Relaxed structures from a DFT study of interstitial F in amorphous In-Ga-Zn oxide (In:Ga:Zn = 1:3:6)

They can include metastable forms and reference structures, such as a clean host or a free molecule. Learned potentials proposed many of the starting structures, and made any amorphous part.

A periodic cell (FGa21In7O84Zn42, charge -1), relaxed in r2SCAN:
155
Lattice="12.5287 0 0 0 12.5287 0 0 0 12.5287" pbc="T T T"
O 4.861 4.126 0.06
Zn 9.267 4.348 0.081
O 1.665 5.133 0.101
O 10.461 6.012 0.064
Zn 11.656 1.81 0.234
O 4.634 12.059 0.201
Zn 3.661 5.584 0.489
In 8.349 8.808 0.468
Ga 9.419 12.111 0.595
O 6.599 1.92 0.886
O 10.562 3.218 0.95
O 7.388 5.13 0.86
O 3.176 9.388 0.968
O 6.563 9.743 0.999
Ga 6.252 3.696 1.282
Zn 4.937 8.611 1.318
O 0.083 10.048 1.447
O 9.531 10.434 1.429
Zn 1.896 2.101 1.636
Zn 1.435 8.492 1.621
Zn 4.987 0.766 1.679
O 0.22 0.965 1.671
O 0.134 6.664 1.771
Zn 1.095 11.738 1.809
Ga 1.299 5.253 1.991
Zn 10.717 6.788 2.008
O 8.804 7.549 2.047
O 9.413 0.682 2.058
O 3.004 5.87 2.281
Ga 11.094 10.191 2.499
O 3.363 1.257 2.552
O 1.041 3.586 2.624
Zn 8.007 5.835 2.589
Zn 7.148 10.789 2.604
O 6.495 12.506 2.626
Ga 7.776 1.299 2.726
Ga 10.072 3.43 2.692
O 8.214 3.151 2.802
O 5.308 3.56 2.812
Zn 11.216 0.805 2.961
O 9.983 5.256 3.056
O 4.981 8.037 3.131
O 10.99 8.561 3.33
Ga 3.514 7.048 3.584
O 1.989 8.153 3.558
O 2.001 11.431 3.568
O 11.383 11.571 3.67
Zn 9.046 8.506 3.815
O 11.035 2.469 3.966
O 7.604 9.706 4.004
Ga 2.799 0.506 4.095
Ga 5.369 4.652 4.193
O 7.052 5.484 4.23
Zn 0.124 8.113 4.38
Zn 5.823 9.124 4.485
O 7.813 1.372 4.642
In 0.637 3.109 4.637
Zn 2.589 9.781 4.575
Zn 7.707 3.383 4.753
O 4.29 5.929 4.843
O 1.229 1.149 4.867
Zn 10.059 5.673 4.947
Zn 0.348 11.749 4.898
O 11.768 6.673 5.333
O 4.314 10.046 5.337
O 4.1 0.518 5.391
O 1.645 4.867 5.384
O 9.054 7.362 5.394
O 0.747 9.721 5.397
O 5.775 3.422 5.667
Zn 7.185 6.769 5.71
O 9.133 4.14 5.81
Zn 10.39 2.603 5.949
Ga 8.036 0.282 6.078
Ga 5.15 1.758 6.201
O 11.931 3.736 6.236
O 6.425 8.477 6.271
Ga 0.169 5.433 6.357
Zn 3.081 5.75 6.365
O 8.7 11.137 6.427
Zn 4.725 11.542 6.501
Zn 10.459 7.728 6.68
O 9.584 1.082 6.847
O 3.071 7.61 6.759
O 6.363 0.484 6.933
Zn 7.962 9.464 6.854
O 12.4 11.818 6.934
Zn 4.613 8.642 7.059
Ga 0.322 9.958 7.164
Zn 10.41 11.716 7.24
O 7.109 5.887 7.435
Zn 5.778 4.452 7.453
O 11.143 9.325 7.458
O 10.538 6.081 7.729
In 8.94 4.731 7.825
O 4.427 2.009 7.902
O 3.877 4.718 7.853
O 0.704 6.282 7.903
Zn 0.751 0.621 8.12
O 4.343 10.623 8.141
O 1.303 2.579 8.219
Ga 3.046 3.094 8.449
Zn 2.121 7.631 8.427
O 7.1 3.383 8.496
O 8.618 8.576 8.483
O 1.464 9.476 8.453
O 10.179 3.318 8.736
Zn 6.187 1.565 8.826
Zn 9.423 1.575 8.779
Ga 11.804 6.186 9.044
O 5.354 8.152 8.988
O 11.487 0.936 9.136
In 7.169 7.21 9.193
Zn 2.574 10.843 9.169
O 9.776 11.378 9.189
In 12.095 3.013 9.391
O 1.968 0.053 9.488
In 10.395 9.296 9.461
Ga 5.125 9.834 9.631
O 7.873 0.966 9.729
Zn 4.036 5.6 9.718
O 8.546 5.549 9.789
Zn 8.046 11.571 9.979
Ga 7.259 4.206 10.149
O 2.707 6.851 10.075
O 3.22 3.667 10.239
O 12.349 4.952 10.323
O 5.915 5.489 10.27
O 11.174 7.463 10.261
Ga 11.143 12.104 10.316
O 11.953 10.478 10.42
O 6.528 10.594 10.442
O 5.63 1.879 10.747
O 3.604 9.945 10.768
Zn 9.506 6.655 11.055
Zn 1.688 0.736 11.241
O 0.291 2.243 11.248
O 8.117 3.245 11.447
Zn 1.594 3.656 11.444
F 9.375 9.72 11.369
Ga 4.248 2.739 11.543
O 7.761 7.514 11.46
Zn 3.045 8.077 11.495
Ga 7.283 1.56 11.615
O 10.738 0.192 12.002
In 12.52 6.416 11.978
Zn 0.376 10.006 11.963
Zn 6.324 6.294 12.086
O 1.109 8.183 12.138
O 7.887 12.338 12.117
Zn 6.252 11.216 12.255
O 2.738 2.046 12.352
Ga 3.322 10.864 12.418
O 1.641 11.614 12.366
O 4.65 7.179 12.499

A periodic cell (FGa21In7O84Zn42, charge -1), relaxed in HSE06:
155
Lattice="12.5287 0 0 0 12.5287 0 0 0 12.5287" pbc="T T T"
O 4.86 4.124 0.049
O 10.464 6.003 0.048
Zn 9.261 4.34 0.078
O 1.653 5.127 0.1
Zn 11.652 1.807 0.231
O 4.636 12.029 0.224
Zn 3.664 5.576 0.5
In 8.346 8.797 0.473
Ga 9.411 12.117 0.597
O 6.581 1.924 0.874
O 7.385 5.119 0.865
O 3.169 9.365 0.937
O 10.548 3.209 0.954
O 6.574 9.736 0.991
Ga 6.243 3.691 1.275
Zn 4.936 8.607 1.314
O 0.071 10.049 1.44
O 9.515 10.443 1.435
Zn 1.91 2.101 1.644
Zn 1.421 8.485 1.611
Zn 5 0.751 1.686
O 0.229 0.969 1.663
O 0.122 6.65 1.762
Zn 1.085 11.734 1.805
Ga 1.293 5.251 1.981
Zn 10.708 6.77 1.999
O 8.806 7.543 2.04
O 9.418 0.681 2.06
O 2.983 5.887 2.272
Ga 11.087 10.194 2.492
O 3.373 1.254 2.56
O 1.052 3.593 2.635
Zn 8.005 5.826 2.59
Zn 7.182 10.788 2.584
O 6.522 12.507 2.63
Ga 10.063 3.423 2.692
Ga 7.795 1.29 2.755
O 8.21 3.138 2.81
O 5.296 3.593 2.799
Zn 11.227 0.808 2.954
O 9.976 5.245 3.059
O 4.962 8.053 3.131
O 10.989 8.572 3.326
Ga 3.505 7.054 3.572
O 1.982 8.158 3.554
O 2 11.442 3.57
O 11.395 11.573 3.654
Zn 9.045 8.501 3.814
O 11.032 2.469 3.956
O 7.602 9.701 3.992
Ga 2.794 0.515 4.096
Ga 5.365 4.659 4.191
O 7.045 5.485 4.236
Zn 0.117 8.127 4.382
Zn 5.823 9.129 4.485
In 0.641 3.116 4.636
Zn 2.586 9.788 4.565
O 7.83 1.373 4.659
Zn 7.7 3.389 4.758
O 4.271 5.926 4.82
O 1.228 1.164 4.857
Zn 0.347 11.748 4.898
Zn 10.071 5.663 4.951
O 11.783 6.67 5.335
O 4.311 10.049 5.338
O 4.085 0.529 5.399
O 1.65 4.844 5.408
O 9.071 7.356 5.392
O 0.747 9.731 5.404
O 5.764 3.42 5.658
Zn 7.21 6.767 5.725
O 9.127 4.139 5.823
Zn 10.383 2.601 5.93
Ga 8.031 0.292 6.098
Ga 5.137 1.764 6.205
O 11.922 3.748 6.202
O 6.434 8.475 6.263
Ga 0.177 5.429 6.359
Zn 3.091 5.748 6.363
O 8.683 11.148 6.443
Zn 4.713 11.546 6.495
Zn 10.481 7.714 6.678
O 3.091 7.599 6.779
O 6.356 0.501 6.931
O 9.581 1.088 6.858
Zn 7.96 9.464 6.875
O 12.388 11.823 6.936
Zn 4.625 8.644 7.06
Ga 0.313 9.97 7.165
Zn 10.397 11.726 7.251
Zn 5.788 4.447 7.45
O 7.123 5.881 7.446
O 11.146 9.318 7.464
O 10.543 6.071 7.729
In 8.952 4.733 7.831
O 4.412 2.017 7.898
O 3.884 4.712 7.853
O 0.698 6.28 7.903
Zn 0.739 0.625 8.138
O 4.355 10.627 8.143
O 1.29 2.592 8.237
Ga 3.036 3.102 8.448
Zn 2.111 7.641 8.426
O 1.464 9.491 8.44
O 7.101 3.385 8.5
O 8.623 8.574 8.498
Zn 6.177 1.574 8.829
Zn 9.424 1.592 8.785
O 10.188 3.33 8.75
Ga 11.806 6.183 9.043
O 5.391 8.168 8.986
O 11.478 0.937 9.156
In 7.182 7.207 9.194
Zn 2.588 10.845 9.164
O 9.772 11.368 9.202
In 12.09 3.012 9.411
O 1.966 0.051 9.488
In 10.402 9.294 9.457
Ga 5.133 9.838 9.629
O 7.871 0.98 9.731
Zn 4.039 5.601 9.704
O 8.551 5.553 9.785
Zn 8.04 11.594 9.977
Ga 7.266 4.215 10.14
O 2.73 6.868 10.069
O 3.222 3.666 10.235
O 11.175 7.464 10.245
O 12.349 4.956 10.32
O 5.924 5.491 10.262
Ga 11.133 12.097 10.322
O 11.945 10.478 10.419
O 6.529 10.606 10.435
O 5.614 1.857 10.749
O 3.615 9.95 10.763
Zn 9.513 6.669 11.046
Zn 1.693 0.733 11.243
O 0.29 2.247 11.25
O 8.099 3.248 11.442
Zn 1.604 3.652 11.441
F 9.415 9.669 11.395
Ga 4.249 2.742 11.535
O 7.766 7.51 11.468
Zn 3.044 8.078 11.502
Ga 7.268 1.566 11.614
O 10.731 0.183 12.005
In 12.514 6.403 11.978
Zn 0.372 9.996 11.957
Zn 6.327 6.287 12.079
O 1.089 8.165 12.131
O 7.886 12.35 12.117
Zn 6.257 11.212 12.249
O 2.741 2.052 12.347
Ga 3.321 10.854 12.413
O 1.647 11.605 12.364
O 4.655 7.166 12.509

A periodic cell (Ga21In7O84Zn42), relaxed in r2SCAN:
154
Lattice="12.5287 0 0 0 12.5287 0 0 0 12.5287" pbc="T T T"
O 4.848 4.095 0.046
Zn 9.263 4.319 0.086
O 1.673 5.106 0.111
O 10.466 5.979 0.093
Zn 11.648 1.792 0.234
O 4.599 12.055 0.201
Zn 3.675 5.569 0.488
Ga 9.38 12.099 0.58
In 8.244 8.769 0.694
O 7.381 5.133 0.849
O 6.596 1.902 0.892
O 10.521 3.16 0.962
O 3.152 9.377 0.969
O 6.492 9.789 1.074
O 9.66 10.319 1.147
Ga 6.239 3.689 1.26
Zn 4.888 8.603 1.347
O 0.127 9.998 1.462
Zn 1.843 2.079 1.634
Zn 1.443 8.442 1.627
Zn 4.915 0.797 1.661
O 0.181 0.924 1.672
O 0.145 6.64 1.786
Zn 1.089 11.714 1.805
Ga 1.308 5.223 2
Zn 10.725 6.738 2.038
O 9.325 0.555 2.106
O 8.787 7.464 2.149
O 3.016 5.831 2.288
Ga 11.106 10.127 2.436
O 3.31 1.272 2.569
O 0.995 3.564 2.626
Zn 8.009 5.73 2.626
O 6.366 0.041 2.703
Ga 7.719 1.3 2.732
Ga 10.069 3.388 2.709
Zn 6.946 10.856 2.726
O 8.206 3.138 2.805
O 5.311 3.54 2.8
Zn 11.164 0.748 2.953
O 10.001 5.206 3.085
O 4.983 7.992 3.141
O 10.982 8.524 3.314
Ga 3.513 7.007 3.598
O 1.999 8.121 3.566
O 1.996 11.406 3.559
O 11.347 11.502 3.623
Zn 9.059 8.482 3.869
O 7.595 9.674 3.945
O 11.009 2.402 3.974
Ga 2.769 0.487 4.101
Ga 5.343 4.61 4.199
O 7.038 5.424 4.261
Zn 0.133 8.085 4.362
Zn 5.828 9.059 4.499
In 0.615 3.07 4.639
Zn 2.596 9.764 4.56
O 7.813 1.363 4.652
Zn 7.688 3.363 4.773
O 1.187 1.104 4.871
O 4.29 5.902 4.864
Zn 0.315 11.712 4.861
Zn 10.065 5.614 4.975
O 11.784 6.643 5.329
O 4.323 10.01 5.338
O 4.058 0.487 5.406
O 1.657 4.81 5.405
O 9.056 7.319 5.413
O 0.747 9.704 5.381
O 5.742 3.389 5.677
Zn 7.185 6.728 5.713
O 9.111 4.11 5.845
Zn 10.364 2.569 5.941
Ga 8.004 0.275 6.09
Ga 5.108 1.731 6.208
O 11.894 3.732 6.21
O 6.434 8.444 6.28
Ga 0.186 5.399 6.359
Zn 3.074 5.739 6.382
O 8.671 11.127 6.441
Zn 4.71 11.515 6.501
Zn 10.519 7.679 6.63
O 3.04 7.602 6.772
O 6.331 0.463 6.94
O 9.555 1.066 6.868
Zn 7.949 9.451 6.874
O 12.36 11.796 6.919
Zn 4.599 8.618 7.053
Ga 0.314 9.947 7.138
Zn 10.382 11.719 7.241
Zn 5.758 4.428 7.449
O 7.095 5.864 7.445
O 11.125 9.307 7.405
O 10.502 6.085 7.756
O 4.393 1.993 7.91
O 3.865 4.707 7.872
In 8.922 4.72 7.854
O 0.68 6.256 7.912
Zn 0.714 0.599 8.102
O 4.317 10.598 8.146
O 1.272 2.555 8.225
Zn 2.088 7.619 8.44
Ga 3.015 3.087 8.452
O 7.072 3.393 8.534
O 8.568 8.601 8.538
O 1.375 9.458 8.497
Zn 6.146 1.579 8.833
Zn 9.397 1.583 8.789
O 10.16 3.319 8.78
O 5.332 8.131 8.98
O 11.436 0.883 9.138
Ga 11.784 6.152 9.057
In 7.142 7.191 9.169
Zn 2.555 10.809 9.162
O 9.709 11.296 9.23
In 12.074 2.981 9.408
In 10.407 9.235 9.372
O 1.889 12.524 9.487
Ga 5.101 9.806 9.634
O 7.842 0.964 9.716
Zn 4.03 5.584 9.732
O 8.519 5.582 9.832
Zn 7.943 11.585 9.897
O 2.7 6.836 10.078
O 3.203 3.648 10.244
Ga 7.238 4.222 10.182
O 12.332 4.931 10.339
O 5.919 5.534 10.311
O 11.157 7.453 10.268
Ga 11.068 12.076 10.336
O 6.522 10.53 10.461
O 11.721 10.387 10.596
O 5.602 1.836 10.759
O 3.586 9.926 10.769
Zn 9.511 6.657 11.102
Zn 1.663 0.71 11.232
O 0.276 2.221 11.248
Ga 4.22 2.706 11.544
O 8.095 3.23 11.453
Zn 1.583 3.633 11.452
O 7.856 7.659 11.528
Zn 3.043 8.055 11.496
Ga 7.26 1.544 11.616
O 10.67 0.231 11.991
In 12.525 6.379 11.996
Zn 0.376 9.952 11.982
Zn 6.366 6.355 12.101
O 1.112 8.141 12.135
O 7.852 12.305 12.099
Zn 6.213 11.206 12.254
O 1.605 11.581 12.346
O 2.712 2.009 12.355
Ga 3.295 10.851 12.414
O 4.665 7.179 12.511
